Relaxed structures: P63/mmc K3As(0001) on F-43m GaAs(110)

4 cells of K3As(0001) on 5 of GaAs(110), with [11-20] along [001]; the film is strained by +0.2% and −1.8% in the plane and +0.3% along its normal. The learned potential PET-MAD placed the film on the substrate, for up to three pairs of terminations. DFT then relaxed up to 6 Å on each side of the interface, with the rest of the substrate held and the rest of the film rigid, and the same atoms of each slab alone.

The interface (80 As, 60 Ga and 60 K atoms), relaxed in r2SCAN+rVV10:
200
Lattice="0 5.6497 0 -19.9747 0 0 0 0 64" pbc="T T F"
As -15.988 1.229 7.398
As -11.993 1.229 7.398
As -7.998 1.229 7.398
As -4.003 1.229 7.398
As -0.008 1.229 7.398
Ga -17.985 2.421 8.067
Ga -13.99 2.421 8.067
Ga -9.995 2.421 8.067
Ga -6 2.421 8.067
Ga -2.005 2.421 8.067
Ga -15.981 0.015 9.552
Ga -11.986 0.015 9.552
Ga -7.991 0.015 9.552
Ga -3.996 0.015 9.552
Ga -0.001 0.015 9.552
As -17.98 4.246 9.652
As -13.985 4.246 9.652
As -9.99 4.246 9.652
As -5.995 4.246 9.652
As -2 4.246 9.652
As -15.981 1.387 11.617
As -11.986 1.387 11.617
As -7.991 1.387 11.617
As -3.996 1.387 11.617
As -0.001 1.387 11.617
Ga -17.977 2.811 11.649
Ga -13.982 2.811 11.649
Ga -9.987 2.811 11.649
Ga -5.992 2.811 11.649
Ga -1.998 2.811 11.649
Ga -15.98 0 13.631
Ga -11.985 0 13.631
Ga -7.99 0 13.631
Ga -3.995 0 13.631
Ga 0 0 13.631
As -17.977 4.237 13.631
As -13.982 4.237 13.631
As -9.987 4.237 13.631
As -5.992 4.237 13.631
As -1.997 4.237 13.631
As -15.98 1.412 15.628
As -11.985 1.412 15.628
As -7.99 1.412 15.628
As -3.995 1.412 15.628
As 0 1.412 15.628
Ga -17.977 2.825 15.628
Ga -13.982 2.825 15.628
Ga -9.987 2.825 15.628
Ga -5.992 2.825 15.628
Ga -1.997 2.825 15.628
Ga -15.98 0 17.626
Ga -11.985 0 17.626
Ga -7.99 0 17.626
Ga -3.995 0 17.626
Ga 0 0 17.626
As -17.977 4.237 17.626
As -13.982 4.237 17.626
As -9.987 4.237 17.626
As -5.992 4.237 17.626
As -1.997 4.237 17.626
As -15.98 1.412 19.623
As -11.985 1.412 19.623
As -7.99 1.412 19.623
As -3.995 1.412 19.623
As 0 1.412 19.623
Ga -17.977 2.825 19.623
Ga -13.982 2.825 19.623
Ga -9.987 2.825 19.623
Ga -5.992 2.825 19.623
Ga -1.997 2.825 19.623
Ga -15.98 0 21.621
Ga -11.985 0 21.621
Ga -7.99 0 21.621
Ga -3.995 0 21.621
Ga 0 0 21.621
As -17.977 4.237 21.621
As -13.982 4.237 21.621
As -9.987 4.237 21.621
As -5.992 4.237 21.621
As -1.997 4.237 21.621
As -15.98 1.412 23.618
As -11.985 1.412 23.618
As -7.99 1.412 23.618
As -3.995 1.412 23.618
As 0 1.412 23.618
Ga -17.977 2.825 23.618
Ga -13.982 2.825 23.618
Ga -9.987 2.825 23.618
Ga -5.992 2.825 23.618
Ga -1.997 2.825 23.618
As -17.983 4.219 25.645
As -13.982 4.222 25.627
As -9.982 4.221 25.634
As -5.996 4.211 25.649
As -1.999 4.224 25.636
Ga -15.986 5.629 25.598
Ga -11.976 5.633 25.597
Ga -7.987 5.637 25.6
Ga -4.003 5.629 25.595
Ga -0.002 5.641 25.604
As -15.992 1.417 27.594
As -11.961 1.42 27.594
As -7.995 1.412 27.607
As -4.001 1.416 27.591
As -0.009 1.433 27.61
Ga -13.981 2.819 27.644
Ga -5.997 2.842 27.707
Ga -17.975 2.863 27.706
Ga -9.973 2.877 27.697
Ga -2.02 2.865 27.688
Ga -19.972 5.172 29.067
Ga -11.98 5.203 29.104
Ga -7.989 5.195 29.119
Ga -15.971 5.295 29.211
Ga -4.027 5.254 29.156
As -13.988 4.06 29.755
As -2.013 4.102 29.844
As -17.964 4.1 29.869
As -9.989 4.07 29.893
As -6.001 4.06 29.859
K -19.97 1.929 31.669
K -9.993 1.223 32.12
K -3.96 3.488 32.562
K -13.719 3.552 32.867
K -7.398 3.793 33.455
K -17.356 3.862 33.511
K -2.321 0.728 34.448
As -5.602 0.883 34.391
As -0.717 3.583 34.413
As -10.658 3.693 34.414
As -15.548 0.926 34.469
K -12.286 0.838 34.979
K -18.854 0.884 35.735
K -8.774 0.884 35.818
K -4.227 3.664 36.032
K -14.382 3.717 36.121
K -15.723 0.87 37.743
K -5.736 0.87 37.743
K -10.729 3.695 37.743
K -0.742 3.695 37.743
As -19.062 0.872 39.457
K -12.396 0.871 39.456
As -9.074 0.872 39.457
K -2.409 0.871 39.456
K -17.39 3.696 39.456
As -14.068 3.697 39.457
K -7.402 3.696 39.456
As -4.081 3.697 39.457
K -15.723 0.871 41.17
K -5.736 0.871 41.17
K -10.73 3.696 41.17
K -0.742 3.696 41.17
K -19.05 0.871 42.842
K -9.063 0.871 42.842
K -14.057 3.696 42.842
K -4.069 3.696 42.842
As -15.711 0.871 44.555
K -12.39 0.871 44.555
As -5.723 0.871 44.555
K -2.403 0.871 44.555
K -17.384 3.696 44.555
As -10.717 3.696 44.555
K -7.397 3.696 44.555
As -0.73 3.696 44.555
K -19.05 0.871 46.268
K -9.063 0.871 46.268
K -14.057 3.695 46.268
K -4.069 3.695 46.268
K -15.723 0.87 47.941
K -5.736 0.87 47.941
K -10.729 3.695 47.941
K -0.742 3.695 47.941
As -19.062 0.872 49.655
K -12.396 0.871 49.654
As -9.074 0.872 49.655
K -2.409 0.871 49.654
K -17.39 3.696 49.654
As -14.068 3.697 49.655
K -7.402 3.696 49.654
As -4.081 3.697 49.655
K -15.723 0.871 51.367
K -5.736 0.871 51.367
K -10.73 3.696 51.367
K -0.742 3.696 51.367
K -19.051 0.868 53.064
K -9.064 0.868 53.064
K -14.057 3.692 53.064
K -4.07 3.692 53.064
As -15.699 0.859 54.802
K -12.378 0.868 54.801
As -5.711 0.859 54.802
K -2.39 0.868 54.801
K -17.372 3.693 54.801
As -10.705 3.684 54.802
K -7.384 3.693 54.801
As -0.718 3.684 54.802
K -19.068 0.867 56.562
K -9.08 0.867 56.562
K -14.074 3.692 56.562
K -4.087 3.692 56.562

The strained slab of P63/mmc K3As(0001) alone (20 As and 60 K atoms), relaxed in r2SCAN+rVV10:
80
Lattice="0 5.6497 0 -19.9747 0 0 0 0 38.4" pbc="T T F"
K -19.75 0.885 7.173
K -9.847 0.865 7.176
K -13.759 3.686 7.298
K -3.767 3.697 7.296
K -17.363 3.698 8.49
K -7.376 3.69 8.486
As -10.744 3.688 8.981
As -0.737 3.706 8.969
As -15.638 0.872 9.062
As -5.644 0.864 9.069
K -2.406 0.884 9.636
K -12.406 0.862 9.689
K -18.813 0.883 10.643
K -8.813 0.871 10.636
K -14.357 3.7 10.716
K -4.362 3.689 10.732
K -15.714 0.871 12.409
K -5.727 0.871 12.409
K -10.721 3.695 12.409
K -0.733 3.695 12.409
As -19.053 0.872 14.122
K -12.388 0.871 14.121
As -9.066 0.872 14.122
K -2.4 0.871 14.121
K -17.381 3.696 14.121
As -14.059 3.697 14.122
K -7.394 3.696 14.121
As -4.072 3.697 14.122
K -15.715 0.871 15.835
K -5.727 0.871 15.835
K -10.721 3.696 15.835
K -0.734 3.696 15.835
K -19.042 0.871 17.507
K -9.054 0.871 17.507
K -14.048 3.696 17.507
K -4.061 3.696 17.507
As -15.702 0.871 19.22
K -12.382 0.871 19.22
As -5.715 0.871 19.22
K -2.394 0.871 19.22
K -17.375 3.696 19.22
As -10.708 3.696 19.22
K -7.388 3.696 19.22
As -0.721 3.696 19.22
K -19.042 0.871 20.933
K -9.054 0.871 20.933
K -14.048 3.696 20.933
K -4.061 3.696 20.933
K -15.714 0.871 22.606
K -5.727 0.871 22.606
K -10.721 3.695 22.606
K -0.733 3.695 22.606
As -19.053 0.872 24.32
K -12.388 0.871 24.319
As -9.066 0.872 24.32
K -2.4 0.871 24.319
K -17.381 3.696 24.319
As -14.059 3.697 24.32
K -7.394 3.696 24.319
As -4.072 3.697 24.32
K -15.715 0.871 26.032
K -5.727 0.871 26.032
K -10.721 3.696 26.032
K -0.734 3.696 26.032
K -19.043 0.868 27.729
K -9.055 0.868 27.729
K -14.049 3.693 27.729
K -4.062 3.693 27.729
As -15.69 0.859 29.467
K -12.369 0.868 29.466
As -5.703 0.859 29.467
K -2.382 0.868 29.466
K -17.363 3.693 29.466
As -10.697 3.684 29.467
K -7.376 3.693 29.466
As -0.709 3.684 29.467
K -19.059 0.867 31.227
K -9.072 0.867 31.227
K -14.065 3.692 31.227
K -4.078 3.692 31.227
